Relaxed structures: Na2AgCl3

In Na2AgCl3, a fraction x of the Ag atoms was replaced by Cu. Every composition used one cell of 12 atoms with 2 of these sites, and the atoms and the lattice relaxed.

Na2AgCl3 (Fmmm), relaxed in PBEsol (VASP):
{"group": "Fmmm", "cell": {"a": 5.537, "b": 5.538, "c": 16.592}, "sites": [["Ag", "4a", 0, 0, 0], ["Cl", "4b", 0, 0, 0.5], ["Cl", "8i", 0, 0, 0.1647], ["Na", "8i", 0, 0, 0.3354]]}

Na2AgCl3 (started in Fmmm), relaxed in r2SCAN (GPAW):
{"group": "I4/mmm", "cell": {"a": 3.948, "c": 16.758}, "sites": [["Ag", "2a", 0, 0, 0], ["Cl", "2b", 0, 0, 0.5], ["Cl", "4e", 0, 0, 0.1664], ["Na", "4e", 0, 0, 0.3349]]}

Na4CuAgCl6 (Cmmm), unstable to distortion according to a learned potential, relaxed in r2SCAN (GPAW):
{"group": "Cmmm", "cell": {"a": 5.545, "b": 16.377, "c": 5.535}, "sites": [["Ag", "2c", 0, 0.5, 0.5], ["Cl", "2b", 0, 0.5, 0], ["Cl", "2d", 0, 0, 0.5], ["Cl", "4i", 0, 0.1507, 0], ["Cl", "4j", 0, 0.3293, 0.5], ["Cu", "2a", 0, 0, 0], ["Na", "4i", 0, 0.3347, 0], ["Na", "4j", 0, 0.1622, 0.5]]}

Na2CuCl3 (I4/mmm), relaxed in PBEsol (VASP):
{"group": "I4/mmm", "cell": {"a": 3.869, "c": 15.675}, "sites": [["Cl", "2b", 0, 0, 0.5], ["Cl", "4e", 0, 0, 0.1539], ["Cu", "2a", 0, 0, 0], ["Na", "4e", 0, 0, 0.3346]]}

Na2CuCl3 (started in I4/mmm), relaxed in r2SCAN (GPAW):
{"group": "Fmmm", "cell": {"a": 5.485, "b": 5.486, "c": 15.891}, "sites": [["Cl", "4b", 0, 0, 0.5], ["Cl", "8i", 0, 0, 0.1568], ["Cu", "4a", 0, 0, 0], ["Na", "8i", 0, 0, 0.3348]]}
